Relaxed structures: Fm-3m Pt(100) on I-42m Cu2CdSnS4(001)

4 cells of Pt(100) on 1 of Cu2CdSnS4(001), with [01-1] along [100]; the film is strained by −0.1% and −0.1% in the plane and +0.3% along its normal. The learned potential PET-MAD placed the film on the substrate, for up to three pairs of terminations. DFT then relaxed up to 6 Å on each side of the interface, with the rest of the substrate held and the rest of the film rigid, and the same atoms of each slab alone.

The interface (Cd5Cu10Pt24S20Sn5), relaxed in r2SCAN+rVV10:
64
Lattice="5.559 0 0 0 5.559 0 0 0 50.4" pbc="T T F"
S 4.006 1.345 6.93
Cu 0.001 2.786 6.851
S 1.565 4.215 6.93
Cd 0.002 0 8.436
Sn 2.784 2.78 8.465
S 1.438 1.434 9.992
S 4.131 4.121 9.992
Cu 0.003 2.775 11.167
Cu 2.784 5.553 11.164
S 4.217 1.342 12.364
S 1.342 4.217 12.364
Sn 0 0 13.884
Cd 2.78 2.78 13.884
S 1.342 1.342 15.403
S 4.217 4.217 15.403
Cu 2.78 0 16.598
Cu 0 2.78 16.598
S 4.122 1.437 17.792
S 1.437 4.122 17.792
Cd 0 0 19.312
Sn 2.78 2.78 19.312
S 1.437 1.437 20.832
S 4.122 4.122 20.832
Cu 2.78 0 22.026
Cu 0 2.78 22.026
S 4.217 1.342 23.221
S 1.342 4.217 23.221
Sn 0 0 24.74
Cd 2.78 2.78 24.74
S 1.342 1.342 26.26
S 4.217 4.217 26.26
Cu 2.746 5.523 27.42
Cu 5.535 2.761 27.504
S 4.032 1.424 28.595
S 1.459 4.115 28.646
Cd 0.133 0.155 30.042
Sn 3.078 3.051 30.249
S 1.013 2.102 31.48
Cu 5.087 3.712 31.783
S 3.687 0.009 31.949
Pt 1.049 1.552 33.69
Pt 3.829 1.59 33.657
Pt 3.672 4.274 33.837
Pt 0.951 4.365 33.869
Pt 2.345 0.212 35.768
Pt 5.144 0.211 35.77
Pt 2.361 2.95 35.787
Pt 5.124 2.947 35.772
Pt 3.752 1.575 37.723
Pt 0.96 4.362 37.742
Pt 3.741 4.364 37.742
Pt 0.969 1.583 37.757
Pt 2.358 0.186 39.698
Pt 5.138 0.186 39.698
Pt 2.358 2.966 39.698
Pt 5.138 2.966 39.698
Pt 0.97 1.576 41.663
Pt 3.749 1.576 41.663
Pt 0.97 4.355 41.663
Pt 3.749 4.355 41.663
Pt 2.36 0.188 43.579
Pt 5.139 0.188 43.579
Pt 2.36 2.968 43.579
Pt 5.139 2.968 43.579

The strained slab of Fm-3m Pt(100) alone (Pt24), relaxed in r2SCAN+rVV10:
24
Lattice="5.559 0 0 0 5.559 0 0 0 23.04" pbc="T T F"
Pt 0.956 1.636 6.663
Pt 3.735 1.636 6.662
Pt 0.956 4.416 6.662
Pt 3.735 4.416 6.662
Pt 2.346 0.246 8.581
Pt 5.125 0.246 8.581
Pt 2.346 3.026 8.581
Pt 5.125 3.026 8.581
Pt 0.956 1.635 10.534
Pt 3.735 1.635 10.534
Pt 0.956 4.414 10.534
Pt 3.735 4.414 10.534
Pt 2.345 0.244 12.499
Pt 5.125 0.244 12.499
Pt 2.345 3.023 12.499
Pt 5.125 3.023 12.499
Pt 0.957 1.633 14.463
Pt 3.736 1.633 14.463
Pt 0.957 4.413 14.463
Pt 3.736 4.413 14.463
Pt 2.347 0.246 16.38
Pt 5.127 0.246 16.38
Pt 2.347 3.025 16.38
Pt 5.127 3.025 16.38
